Relaxed structures from a DFT study of the I2 stacking fault on (0001) in a random wurtzite Zn0.833Cd0.167O alloy

They can include metastable forms and reference structures, such as a clean host or a free molecule. Learned potentials proposed many of the starting structures, and made any amorphous part.

The alloy (Cd12O72Zn60), relaxed in r2SCAN:
144
Lattice="9.8887 -5.7093 0 0 11.4185 0 1.6481 -0.9515 15.9022" pbc="T T T"
Zn 9.827 -1.859 0.298
Zn 5.01 0.937 0.341
Zn 8.275 0.945 0.294
Zn 6.659 3.848 0.256
Zn 9.869 3.768 0.313
Cd 3.343 3.885 0.314
Zn 1.636 6.708 0.306
Zn 4.988 6.717 0.333
Zn 8.193 6.675 0.298
Zn 3.276 9.429 0.305
Zn 6.647 -1.937 0.358
Cd 1.599 0.893 0.372
O 6.587 3.996 2.22
O 8.264 -4.721 2.281
O 6.765 -1.995 2.323
O 9.943 -1.888 2.286
O 8.413 0.875 2.271
O 4.77 1.033 2.288
O 9.857 3.793 2.314
O 1.696 6.622 2.287
O 4.971 6.684 2.323
O 3.12 9.388 2.261
O 3.308 3.831 2.514
O 1.597 0.941 2.56
Cd 6.63 1.942 2.934
Zn 9.986 1.891 2.91
Zn 8.248 4.819 2.878
Zn 3.302 7.556 2.946
Zn 9.844 -3.739 2.952
Cd 4.919 -1.022 2.979
Zn 8.32 -0.973 2.967
Zn 1.641 4.77 2.983
Zn 4.964 4.799 2.993
Zn 6.627 7.569 2.989
Zn 1.614 10.423 2.974
Zn 3.23 1.941 3.086
O 8.103 4.839 4.841
O 9.821 -3.581 4.92
O 1.815 -1.02 4.936
O 10.087 1.817 4.892
O 3.365 7.592 4.928
O 8.212 -0.922 4.956
O 4.961 4.709 4.987
O 1.667 4.769 4.989
O 6.563 7.613 4.979
O 6.465 1.779 5.099
O 3.26 1.915 5.093
O 4.948 -0.994 5.176
Zn 3.33 5.709 5.518
Cd 9.928 -5.648 5.59
Zn 8.156 -2.804 5.613
Zn 9.887 -0.041 5.559
Cd 8.302 2.823 5.632
Zn 1.605 2.891 5.61
Zn 6.539 5.73 5.624
Zn 1.757 8.541 5.58
Zn 6.593 -0.069 5.725
Zn 3.332 0.013 5.68
Zn 4.93 2.837 5.673
Zn 4.94 8.522 5.682
O 9.728 -0.075 7.531
O 3.435 5.829 7.475
O 1.651 8.752 7.547
O 8.133 -2.899 7.601
O 1.435 2.758 7.602
O 6.61 5.696 7.615
O 6.602 -0.06 7.717
O 3.294 0.032 7.673
O 5.136 2.752 7.672
O 4.928 8.561 7.672
O 8.316 2.828 7.812
O 9.836 5.701 7.773
Zn 9.738 -1.924 8.212
Cd 3.277 3.784 8.159
Zn 3.307 -1.874 8.262
Zn 6.556 -1.943 8.314
Zn 1.617 0.9 8.28
Zn 4.969 0.882 8.302
Zn 8.211 0.924 8.315
Zn 6.686 3.829 8.288
Cd 1.603 6.688 8.269
Zn 5.003 6.67 8.277
Zn 8.208 6.665 8.293
Zn 9.921 3.829 8.357
O 9.68 -1.766 10.18
O 1.631 0.791 10.246
O 3.27 9.43 10.246
O 8.264 -4.727 10.277
O 6.553 -1.953 10.306
O 4.92 0.766 10.3
O 8.234 0.985 10.293
O 9.927 3.789 10.33
O 6.791 3.936 10.258
O 3.264 3.998 10.316
O 4.964 6.653 10.262
O 1.608 6.67 10.45
Zn 8.209 -2.858 10.905
Zn 3.241 -0.123 10.891
Zn 6.65 -0.054 10.857
Cd 1.529 2.859 10.918
Cd 5.011 2.876 10.899
Zn 8.298 2.857 10.938
Zn 9.848 5.674 10.916
Zn 6.624 5.781 10.922
Zn 4.907 8.534 10.891
Zn 9.834 0.032 10.984
Zn 3.308 5.817 10.987
Zn 1.642 8.567 10.977
O 6.783 0.057 12.813
O 8.421 -2.936 12.863
O 3.099 -0.13 12.878
O 8.259 2.877 12.936
O 9.859 5.68 12.906
O 6.61 5.795 12.904
O 1.576 8.528 12.947
O 4.808 8.478 12.866
O 9.9 -0.015 12.969
O 3.275 5.76 12.962
O 1.67 2.845 13.093
O 4.964 3.096 13.089
Cd 4.905 0.949 13.437
Zn 3.219 9.425 13.546
Zn 8.273 -4.77 13.565
Cd 6.612 -1.958 13.606
Zn 9.914 -1.892 13.611
Zn 1.57 0.932 13.572
Zn 8.305 1.002 13.596
Zn 9.891 3.82 13.572
Zn 3.25 3.897 13.608
Zn 6.684 3.919 13.552
Zn 4.938 6.626 13.574
Zn 1.632 6.662 13.58
O 8.242 -4.727 15.548
O 11.394 -4.674 15.544
O 6.79 3.946 15.513
O 3.291 9.316 15.509
O 9.836 -1.872 15.581
O 5.07 0.864 15.588
O 8.282 0.973 15.607
O 9.951 3.841 15.563
O 3.148 3.906 15.575
O 4.968 6.604 15.559
O 1.639 6.664 15.571
O 6.604 -1.954 15.806

The alloy (Cd12O72Zn60), relaxed in r2SCAN:
144
Lattice="9.8887 -5.7093 0 0 11.4185 0 -1.6481 -0.9515 15.8984" pbc="T T T"
Zn 8.189 -4.748 0.324
Zn 6.648 -1.928 0.328
Zn 9.816 -1.878 0.331
Zn 5.023 0.945 0.343
Zn 8.283 0.938 0.282
Cd 3.33 3.876 0.262
Zn 6.666 3.858 0.287
Zn 1.623 6.704 0.337
Zn 4.971 6.732 0.317
Zn 3.254 9.425 0.344
Zn -0.018 9.47 0.296
Cd 1.575 0.874 0.357
O 8.255 -4.732 2.315
O 3.09 -2.026 2.308
O 6.776 -1.957 2.285
O 8.438 0.849 2.252
O 4.825 1.066 2.294
O 0.053 3.755 2.325
O 6.601 4.032 2.263
O 1.679 6.607 2.322
O 4.94 6.732 2.302
O -0.019 9.485 2.281
O 1.573 0.898 2.532
O 3.292 3.807 2.459
Zn 6.609 -3.808 2.927
Cd 4.918 -1.01 2.932
Cd 6.693 1.96 2.935
Zn 4.915 4.835 2.917
Zn 8.302 4.804 2.909
Zn 0.081 7.61 2.926
Zn 1.575 -1.008 3.048
Zn 8.337 -0.984 2.971
Zn -0.039 1.914 3.037
Zn 3.208 1.909 3.001
Zn 1.643 4.737 2.983
Zn 3.273 7.555 2.999
O 6.547 -3.617 4.892
O 8.422 4.717 4.882
O 4.807 4.843 4.88
O 0.075 7.625 4.912
O 1.651 -0.994 5.032
O 8.275 -0.945 4.972
O 3.149 1.775 4.975
O -0.052 1.924 5.041
O 1.626 4.715 4.983
O 3.275 7.604 4.989
O 4.921 -0.947 5.128
O 6.805 1.815 5.114
Zn 0.022 5.749 5.515
Zn 4.886 -2.857 5.645
Zn 8.195 -2.822 5.602
Zn 6.615 -0.073 5.64
Zn 0.062 0.025 5.63
Zn 1.629 2.832 5.622
Cd 4.939 2.808 5.637
Zn 8.383 2.881 5.609
Zn 3.219 5.718 5.625
Cd 6.641 5.74 5.607
Zn 3.262 -0.051 5.694
Zn 1.662 8.549 5.651
O 0.136 5.859 7.471
O 8.045 -2.952 7.593
O 4.854 -2.92 7.63
O 6.459 -0.093 7.609
O 0.017 0.046 7.626
O 1.845 2.757 7.621
O 8.268 3.088 7.57
O 3.305 5.695 7.619
O 1.649 8.589 7.643
O 3.293 -0.044 7.691
O 5.007 2.825 7.824
O 6.546 5.7 7.785
Cd -0.003 3.806 8.132
Zn 6.458 -1.947 8.243
Zn 8.226 -4.814 8.264
Zn 3.282 -1.927 8.299
Zn 1.674 0.904 8.295
Zn 4.915 0.915 8.314
Cd 8.203 1.02 8.276
Zn 3.377 3.83 8.292
Zn 4.908 6.645 8.309
Zn 1.711 6.698 8.265
Zn 0.041 9.574 8.265
Zn 6.616 3.824 8.356
O 8.231 -4.924 10.231
O 6.391 -1.781 10.208
O -0.017 9.437 10.246
O 3.262 -1.947 10.294
O 1.625 0.776 10.292
O 4.935 0.982 10.295
O 6.629 3.786 10.331
O 3.484 3.932 10.263
O -0.018 4 10.293
O 1.67 6.661 10.252
O 4.964 6.684 10.291
O 8.205 0.965 10.458
Zn 4.908 -2.862 10.914
Cd 8.145 -2.857 10.907
Zn -0.05 -0.118 10.892
Zn 3.352 -0.052 10.859
Cd 1.71 2.878 10.928
Zn 4.998 2.855 10.934
Zn 6.558 5.672 10.91
Zn 3.32 5.779 10.928
Zn 1.621 8.538 10.886
Zn 6.54 0.031 10.978
Zn 8.239 2.865 10.974
Zn 0.017 5.818 10.976
O 3.486 0.055 12.816
O 5.112 -2.936 12.874
O -0.201 -0.129 12.876
O 8.165 2.821 12.944
O 4.959 2.878 12.934
O 6.561 5.678 12.901
O 3.306 5.792 12.911
O 1.515 8.476 12.858
O 6.601 -0.015 12.966
O -0.021 5.754 12.952
O 8.265 -2.869 13.083
O 1.661 3.094 13.12
Cd 1.606 0.939 13.441
Zn -0.075 9.421 13.533
Zn 8.154 -4.778 13.572
Cd 3.305 -1.957 13.621
Zn 6.621 -1.895 13.596
Zn 5.011 1.005 13.596
Zn 8.226 0.95 13.567
Zn 6.592 3.821 13.572
Zn -0.061 3.903 13.621
Zn 3.392 3.919 13.56
Zn 1.631 6.629 13.578
Zn 4.976 6.644 13.563
O 8.081 -4.678 15.541
O 3.499 3.948 15.526
O 4.946 6.688 15.549
O -0.002 9.304 15.491
O 6.55 -1.878 15.566
O 1.766 0.839 15.593
O 8.234 0.948 15.556
O 4.993 0.985 15.61
O 6.653 3.844 15.564
O -0.175 3.906 15.588
O 1.649 6.609 15.563
O 3.289 -1.955 15.823

The alloy (Cd12O72Zn60), relaxed in r2SCAN:
144
Lattice="9.8887 -5.7093 0 0 11.4185 0 0 1.9031 15.906" pbc="T T T"
Zn 6.643 -1.934 0.32
Zn 9.818 -1.869 0.32
Cd 1.606 0.884 0.325
Zn 5.027 0.941 0.347
Zn 8.275 0.958 0.268
Zn 9.878 3.76 0.296
Cd 3.33 3.878 0.29
Zn 6.669 3.853 0.291
Zn 1.619 6.707 0.339
Zn 4.971 6.71 0.307
Zn 8.195 6.663 0.319
Zn 3.27 9.42 0.332
O 8.409 0.904 2.235
O 6.769 -1.987 2.28
O 4.818 1.049 2.295
O 0.038 3.784 2.318
O 6.614 4.03 2.264
O 1.656 6.618 2.327
O 4.93 6.667 2.291
O 8.273 6.674 2.313
O 3.121 9.371 2.297
O 0.001 9.49 2.283
O 1.64 0.917 2.498
O 3.264 3.819 2.484
Zn 8.31 -0.942 2.911
Zn 8.316 4.792 2.92
Zn 0.063 7.615 2.949
Zn 6.595 7.568 2.896
Cd 4.931 -1.019 2.959
Zn 0.005 1.915 2.959
Cd 6.658 1.967 2.978
Zn 1.618 4.758 3.012
Zn 4.921 4.783 2.953
Zn 3.285 7.528 2.975
Zn 1.612 10.429 2.989
Zn 3.244 1.929 3.063
O 8.184 -0.728 4.878
O 0.118 1.882 4.932
O 4.821 4.632 4.925
O 8.442 4.67 4.901
O 6.416 7.672 4.852
O 1.596 4.772 5.024
O 3.288 7.544 4.968
O 0.04 7.624 4.953
O 1.702 10.462 4.967
O 3.289 1.883 5.058
O 4.911 -0.951 5.159
O 6.58 1.935 5.157
Zn 1.688 8.577 5.523
Cd 8.216 -2.787 5.601
Zn 9.85 0.038 5.587
Zn 8.29 2.824 5.612
Zn 1.674 2.876 5.636
Cd 6.622 5.641 5.609
Zn 3.289 5.656 5.604
Zn 0.092 11.438 5.575
Zn 3.272 0.009 5.69
Zn 6.541 0.031 5.684
Zn 4.906 2.818 5.699
Zn 4.858 8.554 5.659
O 1.806 8.685 7.477
O 0.002 11.628 7.546
O 9.693 -0.092 7.579
O 8.13 2.79 7.579
O 1.649 2.899 7.635
O 3.504 5.589 7.602
O 4.958 8.536 7.647
O 3.276 0.031 7.684
O 6.515 -0.049 7.668
O 4.946 2.81 7.695
O 8.181 -2.859 7.783
O 6.663 5.671 7.791
Cd 1.659 6.631 8.134
Zn 8.123 0.935 8.239
Zn 9.859 -1.953 8.263
Zn 6.551 -1.909 8.326
Zn 4.923 0.927 8.31
Zn 1.653 1.007 8.265
Zn 3.315 3.742 8.295
Zn 6.574 3.766 8.305
Cd 9.887 3.864 8.288
Zn 5.033 6.664 8.287
Zn 8.26 6.682 8.349
Zn 3.366 9.55 8.275
O 9.874 -2.064 10.232
O 1.62 0.874 10.248
O 8.044 1.083 10.206
O 6.612 -1.878 10.305
O 4.909 0.909 10.306
O 3.269 3.629 10.291
O 6.588 3.839 10.285
O 8.275 6.643 10.323
O 5.135 6.78 10.257
O 1.626 6.851 10.292
O 3.319 9.513 10.262
O 9.856 3.82 10.466
Zn 8.206 -2.893 10.917
Zn 3.262 -0.024 10.885
Zn 6.561 -0.002 10.915
Cd 9.79 0 10.919
Zn 1.593 2.739 10.895
Zn 5.002 2.806 10.853
Cd 3.358 5.732 10.922
Zn 6.649 5.709 10.935
Zn 4.969 8.627 10.931
Zn 8.189 2.89 10.984
Zn 9.88 5.721 10.98
Zn 1.668 8.667 10.982
O 5.138 2.914 12.807
O 8.212 -2.886 12.908
O 3.161 -0.09 12.859
O 6.765 -0.081 12.877
O 1.449 2.728 12.881
O 6.61 5.734 12.931
O 9.813 5.678 12.948
O 4.956 8.643 12.915
O 8.249 2.842 12.97
O 1.629 8.607 12.956
O 0.024 5.698 13.094
O 3.309 5.953 13.109
Cd 3.261 3.8 13.433
Zn 1.574 0.857 13.537
Zn 6.624 -1.92 13.566
Zn 9.804 -1.922 13.58
Cd 4.953 0.902 13.611
Zn 8.267 0.963 13.606
Zn 9.877 3.806 13.569
Zn 6.656 3.863 13.597
Zn 8.239 6.674 13.58
Zn 1.593 6.757 13.628
Zn 5.039 6.768 13.563
Zn 3.281 9.482 13.581
O 5.147 6.785 15.525
O 1.655 12.156 15.497
O 6.595 -1.886 15.555
O 9.736 -1.822 15.553
O 8.194 0.984 15.579
O 3.439 3.711 15.581
O 6.635 3.844 15.604
O 9.886 3.806 15.555
O 8.305 6.693 15.57
O 1.481 6.763 15.594
O 3.3 9.455 15.567
O 4.943 0.901 15.812

The alloy (Cd12O72Zn60), relaxed in r2SCAN:
144
Lattice="9.8887 -5.7093 0 0 11.4185 0 -1.6481 0.9515 15.9027" pbc="T T T"
Zn 6.645 -1.929 0.333
Zn 9.826 -1.868 0.304
Cd 1.61 0.876 0.348
Zn 5.011 0.936 0.318
Zn 8.282 0.937 0.288
Cd 3.332 3.882 0.303
Zn 6.654 3.865 0.296
Zn 1.623 6.712 0.332
Zn 4.974 6.731 0.317
Zn 8.196 6.674 0.33
Zn 3.267 9.433 0.314
Zn -0.011 9.466 0.3
O 8.273 -4.732 2.33
O 6.764 -1.976 2.292
O 8.418 0.844 2.265
O 4.788 1.046 2.26
O 0.066 3.778 2.293
O 6.576 4.046 2.277
O 1.666 6.635 2.322
O 4.937 6.732 2.299
O 3.113 9.413 2.272
O -0.005 9.476 2.289
O 1.647 0.91 2.524
O 3.286 3.841 2.498
Cd 6.646 1.952 2.883
Zn 8.303 4.788 2.891
Zn 6.607 7.594 2.942
Cd 4.924 -1.003 2.962
Zn 8.335 -1.007 2.957
Zn 0.019 1.923 2.958
Zn 1.625 4.772 2.997
Zn 4.904 4.862 2.969
Zn 0.056 7.599 2.955
Zn 3.275 7.585 2.962
Zn 1.601 10.418 3.016
Zn 3.251 1.947 3.056
O 8.4 4.631 4.848
O 6.46 -3.713 4.91
O 8.266 -1.026 4.944
O 0.17 1.959 4.92
O 4.759 4.902 4.942
O 3.268 7.678 4.939
O 1.695 -0.967 4.993
O 6.566 1.717 5.042
O 3.32 1.943 5.045
O 1.607 4.8 4.994
O 0.003 7.564 4.953
O 4.935 -0.952 5.156
Zn 8.255 0.872 5.537
Cd 8.255 -4.747 5.602
Zn 6.607 -1.873 5.645
Zn 1.702 0.926 5.604
Zn 0.024 3.787 5.596
Zn 3.227 3.841 5.628
Cd 6.526 3.816 5.604
Zn 1.683 6.689 5.563
Zn 4.882 6.753 5.611
Zn 0.092 9.449 5.59
Zn 4.894 0.939 5.696
Zn 3.297 9.513 5.681
O 8.083 0.851 7.496
O 1.849 6.755 7.538
O 6.624 -1.916 7.644
O 1.66 0.89 7.609
O -0.01 3.575 7.573
O 3.215 3.832 7.647
O 4.998 6.724 7.593
O 0.153 9.534 7.569
O 3.356 -1.89 7.667
O 4.856 0.993 7.68
O 6.39 3.909 7.773
O 8.241 6.573 7.78
Cd 0.063 5.677 8.144
Zn 6.481 -0.006 8.221
Zn 3.402 5.735 8.219
Zn 8.212 -2.928 8.272
Zn 4.981 -2.838 8.274
Zn 3.276 -0.022 8.299
Zn 1.648 2.754 8.253
Zn 4.83 2.866 8.319
Cd 8.222 2.86 8.308
Zn 1.736 8.577 8.278
Zn 0.039 11.383 8.276
Zn 6.546 5.763 8.37
O 8.216 -3.008 10.244
O 6.401 0.135 10.196
O 3.503 5.826 10.202
O 4.986 -2.833 10.265
O 3.258 -0.049 10.301
O 1.616 2.663 10.263
O 4.905 2.898 10.303
O 6.601 5.71 10.346
O 0 5.9 10.305
O 1.676 8.551 10.266
O -0.02 11.315 10.265
O 8.202 2.86 10.493
Zn 4.919 -0.959 10.893
Cd 8.151 -0.938 10.913
Zn -0.062 1.773 10.876
Zn 3.336 1.844 10.866
Cd 1.739 4.766 10.894
Zn 6.561 7.586 10.948
Zn 3.343 7.669 10.901
Zn 1.622 10.426 10.899
Zn 6.517 1.945 10.98
Zn 4.99 4.761 10.961
Zn 8.213 4.769 10.971
Zn 0.021 7.716 10.994
O 3.479 1.966 12.819
O 5.122 -1.039 12.856
O -0.204 1.773 12.865
O 8.154 4.726 12.948
O 6.562 7.581 12.929
O 3.314 7.692 12.891
O 1.514 10.374 12.868
O 6.589 1.89 12.97
O 4.955 4.784 12.951
O -0.022 7.659 12.966
O 8.267 -0.964 13.092
O 1.666 5.004 13.083
Cd 1.595 2.855 13.425
Zn -0.081 11.323 13.526
Zn 4.972 -2.868 13.569
Zn 8.162 -2.874 13.581
Cd 3.315 -0.056 13.596
Zn 6.619 0.009 13.597
Zn 5.003 2.909 13.611
Zn 8.219 2.854 13.567
Zn 6.589 5.722 13.596
Zn -0.048 5.803 13.617
Zn 3.382 5.825 13.566
Zn 1.64 8.524 13.575
O 3.491 5.852 15.527
O -0.004 11.21 15.486
O 4.951 -2.829 15.555
O 8.096 -2.78 15.554
O 6.547 0.026 15.569
O 1.776 2.771 15.571
O 8.229 2.85 15.559
O 4.992 2.893 15.625
O 6.651 5.744 15.589
O -0.157 5.815 15.584
O 1.654 8.511 15.56
O 3.3 -0.052 15.793

The alloy (Cd12O72Zn60), relaxed in r2SCAN:
144
Lattice="9.8887 -5.7093 0 0 11.4185 0 0 -1.9031 15.9022" pbc="T T T"
Zn 8.195 -4.744 0.33
Zn 6.644 -1.929 0.329
Zn 9.821 -1.868 0.312
Zn 5.018 0.939 0.323
Zn 8.28 0.942 0.282
Zn 9.876 3.752 0.3
Cd 3.333 3.88 0.295
Zn 6.662 3.858 0.292
Zn 1.621 6.712 0.335
Zn 4.975 6.734 0.306
Zn 3.269 9.428 0.322
Cd 1.608 0.874 0.352
O 8.269 -4.727 2.329
O 3.112 -2.019 2.279
O 6.756 -1.973 2.29
O 8.408 0.858 2.255
O 4.797 1.05 2.263
O 0.054 3.785 2.303
O 9.874 3.756 2.287
O 6.596 4.031 2.268
O 1.663 6.635 2.322
O 4.941 6.74 2.288
O 1.643 0.9 2.533
O 3.297 3.838 2.499
Zn 8.316 -0.984 2.948
Cd 6.646 1.95 2.926
Zn 8.306 4.795 2.897
Zn 4.932 4.865 2.935
Zn 6.605 -3.819 2.95
Zn 1.589 -1.021 3.008
Cd 4.916 -1 2.961
Zn 0.014 1.923 2.959
Zn 1.631 4.77 2.981
Zn 0.051 7.591 2.964
Zn 3.276 7.571 2.974
Zn 3.253 1.939 3.051
O 6.459 -3.692 4.921
O 8.215 -0.965 4.933
O 0.169 1.979 4.922
O 8.411 4.672 4.852
O 4.834 4.917 4.901
O 1.66 -1.017 4.984
O 9.883 1.834 4.96
O 3.308 1.927 5.046
O 1.628 4.784 4.979
O 3.264 7.64 4.954
O 6.545 1.721 5.085
O 4.884 -0.942 5.153
Zn 9.872 -1.872 5.526
Zn 1.686 0.882 5.55
Zn 3.294 3.858 5.537
Cd 8.256 -4.714 5.635
Zn 6.57 -1.841 5.634
Zn 8.243 0.904 5.618
Cd 6.564 3.825 5.636
Zn 1.668 6.661 5.588
Zn 4.895 6.747 5.629
Zn 0.053 9.422 5.61
Zn 3.271 -1.935 5.671
Zn 4.875 0.936 5.738
O 9.703 -1.987 7.478
O 1.639 0.709 7.55
O 3.502 3.905 7.526
O 6.534 -1.855 7.627
O 8.086 1.031 7.589
O 1.814 6.696 7.564
O 5.025 6.701 7.621
O 0.003 9.417 7.598
O 3.302 -1.96 7.657
O 4.862 0.981 7.738
O 8.261 -4.764 7.824
O 6.647 3.866 7.808
Cd 1.696 2.819 8.088
Zn 9.879 -5.831 8.247
Zn 3.402 5.736 8.248
Zn 4.949 -2.852 8.281
Zn 8.13 -2.832 8.27
Zn 3.283 -0.094 8.291
Zn 6.533 0.031 8.271
Cd 9.887 0.017 8.296
Zn 5.013 2.885 8.302
Zn 8.249 2.856 8.319
Zn 1.663 8.54 8.259
Zn 6.597 5.745 8.368
O 9.872 -5.91 10.224
O 8.048 -2.709 10.236
O 3.326 5.702 10.244
O 1.621 8.46 10.244
O 4.917 -2.892 10.285
O 3.262 -0.193 10.295
O 6.584 0.052 10.262
O 8.268 2.828 10.303
O 1.625 3.039 10.26
O 5.119 2.967 10.277
O 6.615 5.74 10.345
O 9.858 0.007 10.475
Zn 5.008 -0.993 10.843
Zn 6.563 -3.796 10.927
Cd 9.795 -3.834 10.884
Zn 1.592 -1.096 10.893
Cd 3.342 1.911 10.918
Zn 6.643 1.911 10.95
Zn 8.204 4.704 10.931
Zn 4.968 4.818 10.938
Zn 3.275 7.58 10.875
Zn 8.178 -0.897 10.989
Zn 9.871 1.908 10.975
Zn 1.674 4.85 10.97
O 5.141 -0.886 12.8
O 3.161 7.522 12.848
O 6.764 -3.884 12.885
O 1.448 -1.085 12.877
O 6.611 1.931 12.942
O 9.808 1.87 12.946
O 8.215 4.721 12.917
O 1.629 4.797 12.946
O 4.956 4.839 12.921
O 8.245 -0.96 12.974
O 0.026 1.886 13.071
O 3.309 2.145 13.107
Cd 3.256 -0.009 13.425
Zn 1.571 8.465 13.532
Zn 9.809 -5.729 13.58
Cd 4.951 -2.9 13.6
Zn 8.275 -2.844 13.595
Zn 9.878 -0.003 13.564
Zn 6.657 0.058 13.605
Zn 1.59 2.947 13.62
Zn 8.242 2.867 13.595
Zn 5.033 2.964 13.566
Zn 3.278 5.676 13.574
Zn 6.627 5.694 13.564
O 5.144 2.993 15.531
O 1.646 8.352 15.491
O 9.746 -5.633 15.554
O 8.197 -2.827 15.569
O 3.425 -0.091 15.574
O 6.64 0.037 15.613
O 9.88 -0.007 15.552
O 8.304 2.891 15.584
O 1.486 2.959 15.587
O 3.298 5.656 15.558
O 6.604 5.735 15.552
O 4.945 -2.906 15.796

The alloy (Cd12O72Zn60), relaxed in r2SCAN:
144
Lattice="9.8887 -5.7093 0 0 11.4185 0 1.6481 0.9515 15.9012" pbc="T T T"
Zn 6.655 -1.924 0.329
Zn 9.82 -1.867 0.312
Zn 5.025 0.943 0.314
Zn 8.275 0.938 0.288
Zn 9.875 3.758 0.297
Cd 3.338 3.877 0.281
Zn 6.656 3.856 0.289
Zn 1.621 6.71 0.334
Zn 4.973 6.729 0.317
Zn 8.201 6.677 0.33
Zn 3.264 9.431 0.329
Cd 1.6 0.877 0.352
O 6.787 -1.964 2.287
O 9.944 -1.928 2.297
O 8.399 0.848 2.26
O 4.823 1.052 2.254
O 9.87 3.776 2.284
O 6.575 4.029 2.264
O 1.656 6.633 2.323
O 4.935 6.728 2.306
O 8.284 6.698 2.326
O 3.105 9.403 2.292
O 1.636 0.901 2.532
O 3.301 3.827 2.485
Cd 4.934 -1.005 2.929
Zn 9.925 1.896 2.933
Zn 8.283 4.799 2.878
Zn 6.614 7.604 2.917
Zn 9.91 -3.773 2.985
Zn 8.341 -0.987 2.989
Zn 3.262 1.923 3.023
Cd 6.656 1.959 2.957
Zn 1.635 4.757 2.966
Zn 4.92 4.848 2.969
Zn 3.266 7.57 2.975
Zn 1.585 10.408 3.027
O 8.336 4.682 4.829
O 9.848 1.887 4.92
O 6.469 7.74 4.878
O 10.071 -3.705 4.953
O 8.282 -0.974 4.983
O 3.339 1.866 5.006
O 1.642 4.763 4.953
O 4.788 4.881 4.95
O 3.236 7.631 4.967
O 1.654 10.418 5.013
O 4.938 -0.97 5.119
O 6.583 1.73 5.117
Zn 3.249 3.767 5.548
Zn 1.598 6.652 5.507
Zn 6.617 -1.854 5.641
Zn 9.933 -1.869 5.643
Zn 1.697 0.906 5.588
Zn 8.276 0.906 5.647
Zn 9.891 3.76 5.58
Cd 8.253 6.714 5.604
Zn 4.912 6.758 5.559
Zn 3.299 9.497 5.637
Zn 4.911 0.901 5.712
Cd 6.539 3.824 5.711
O 3.285 3.588 7.549
O 9.676 3.888 7.548
O 1.461 6.582 7.465
O 5.153 6.771 7.536
O 6.68 -1.867 7.637
O 9.908 -1.916 7.636
O 1.649 0.851 7.588
O 8.184 0.985 7.636
O 3.433 9.532 7.613
O 4.942 0.91 7.699
O 8.292 6.715 7.78
O 6.497 3.846 7.905
Cd 3.34 5.697 8.097
Zn 9.787 -0.017 8.23
Zn 1.618 2.743 8.195
Zn 8.277 -2.815 8.32
Zn 3.296 -0.028 8.268
Zn 6.59 0 8.29
Zn 4.893 2.766 8.346
Zn 8.176 2.857 8.31
Zn 9.895 5.708 8.297
Zn 6.664 5.776 8.346
Cd 1.587 8.585 8.286
Zn 5.049 8.607 8.264
O 9.712 0.122 10.199
O 1.615 2.661 10.178
O 8.284 -2.815 10.301
O 3.261 -0.102 10.256
O 6.567 -0.034 10.295
O 4.893 2.665 10.346
O 8.243 2.891 10.293
O 9.918 5.674 10.284
O 6.786 5.847 10.313
O 3.287 5.901 10.267
O 4.982 8.567 10.258
O 1.614 8.563 10.467
Zn 9.852 -3.868 10.912
Zn 4.92 -0.971 10.885
Zn 8.219 -0.942 10.915
Zn 3.21 1.761 10.891
Zn 6.649 1.862 10.862
Cd 1.574 4.725 10.878
Cd 5.009 4.779 10.925
Zn 6.636 7.705 10.942
Zn 9.837 1.926 10.986
Zn 8.301 4.759 10.954
Zn 3.326 7.715 10.97
Zn 1.626 10.461 10.974
O 6.788 1.964 12.816
O 9.859 -3.843 12.9
O 4.81 -1.037 12.858
O 8.417 -1.032 12.873
O 3.081 1.769 12.875
O 8.262 4.785 12.945
O 3.279 7.657 12.948
O 6.609 7.705 12.924
O 1.564 10.43 12.945
O 9.898 1.888 12.969
O 1.68 4.74 13.062
O 4.96 4.999 13.116
Cd 4.894 2.841 13.419
Zn 3.216 -0.098 13.531
Zn 8.281 -2.868 13.571
Cd 6.606 -0.053 13.607
Zn 9.928 0.007 13.588
Zn 1.561 2.837 13.575
Zn 8.311 2.91 13.6
Zn 9.89 5.725 13.594
Zn 3.241 5.804 13.617
Zn 6.686 5.825 13.56
Zn 4.928 8.534 13.58
Zn 1.636 8.559 13.569
O 11.391 -2.775 15.544
O 6.793 5.854 15.525
O 3.294 11.208 15.49
O 8.25 -2.829 15.559
O 9.849 0.029 15.558
O 5.07 2.756 15.571
O 8.293 2.893 15.606
O 9.948 5.748 15.583
O 3.134 5.814 15.586
O 4.947 8.512 15.566
O 1.636 8.559 15.559
O 6.595 -0.056 15.807
